Relaxed structures: Fddd Sc2Se3(001) on F-43m BP(110)

2 cells of Sc2Se3(001) on 6 of BP(110), with [100] along [1-1-1]; the film is strained by +2.3% and +2.0% in the plane and −0.8% along its normal. The learned potential PET-MAD placed the film on the substrate, for up to three pairs of terminations. DFT then relaxed up to 6 Å on each side of the interface, with the rest of the substrate held and the rest of the film rigid, and the same atoms of each slab alone.

The strained slab of Fddd Sc2Se3(001) alone (32 Sc and 48 Se atoms), relaxed in r2SCAN+rVV10:
80
Lattice="6.4021 4.527 0 -6.4021 9.0539 0 0 0 34.56" pbc="T T F"
Se 0.978 2.544 6.835
Se 3.912 5.13 6.835
Se -2.49 7.393 6.835
Se 0.978 9.334 6.835
Sc 2.444 7.232 7.178
Sc -3.958 9.496 7.178
Sc -0.756 1.575 8.653
Sc 2.445 3.839 8.678
Sc -3.957 6.101 8.678
Sc -0.758 8.366 8.653
Se -2.351 3.862 8.803
Se 0.838 6.074 8.803
Se -5.564 8.338 8.803
Se -2.351 10.652 8.803
Se 0.846 2.626 10.591
Se 4.043 5.049 10.591
Se -2.359 7.312 10.591
Se 0.846 9.416 10.591
Sc 2.443 7.232 10.703
Sc -3.958 9.495 10.703
Sc -0.756 1.575 12.536
Sc -0.756 8.365 12.536
Se -2.366 3.771 12.565
Se 0.849 6.17 12.566
Se -5.553 8.433 12.566
Se -2.366 10.561 12.565
Se 0.811 2.683 14.427
Sc -0.757 4.968 14.389
Se 4.084 4.994 14.428
Se -2.318 7.257 14.428
Se 0.811 9.473 14.427
Sc -0.757 11.758 14.389
Sc 2.444 7.232 14.464
Sc -3.958 9.495 14.464
Sc -0.757 1.577 16.317
Se -2.296 3.826 16.288
Se 0.778 6.114 16.288
Se -5.624 8.377 16.288
Sc -0.757 8.367 16.317
Se -2.296 10.616 16.288
Sc -0.757 4.972 18.238
Sc -0.757 11.762 18.238
Se 0.775 2.722 18.267
Se 4.109 4.958 18.269
Se -2.293 7.222 18.269
Se 0.775 9.512 18.267
Sc 2.444 3.837 20.091
Se -2.32 3.863 20.131
Sc -3.958 6.101 20.091
Se 0.811 6.078 20.128
Se -5.591 8.342 20.128
Se -2.32 10.654 20.131
Sc -0.758 1.574 20.167
Sc -0.758 8.364 20.167
Se 0.849 2.775 21.991
Se 4.035 4.903 21.99
Sc -0.757 4.972 22.019
Se -2.367 7.167 21.99
Se 0.849 9.566 21.991
Sc -0.757 11.762 22.019
Sc 2.443 3.838 23.861
Sc -3.959 6.102 23.861
Se -2.364 3.916 23.964
Se 0.851 6.025 23.962
Se -5.551 8.288 23.962
Se -2.364 10.706 23.964
Se 0.827 2.672 25.75
Se 4.062 5.002 25.75
Se -2.34 7.266 25.75
Se 0.827 9.462 25.75
Sc -0.76 4.97 25.906
Sc 2.442 7.234 25.885
Sc -3.96 9.498 25.885
Sc -0.76 11.76 25.906
Sc 2.441 3.842 27.358
Sc -3.961 6.105 27.358
Se -2.49 4.003 27.723
Se 0.971 5.938 27.725
Se -5.431 8.201 27.725
Se -2.49 10.794 27.723
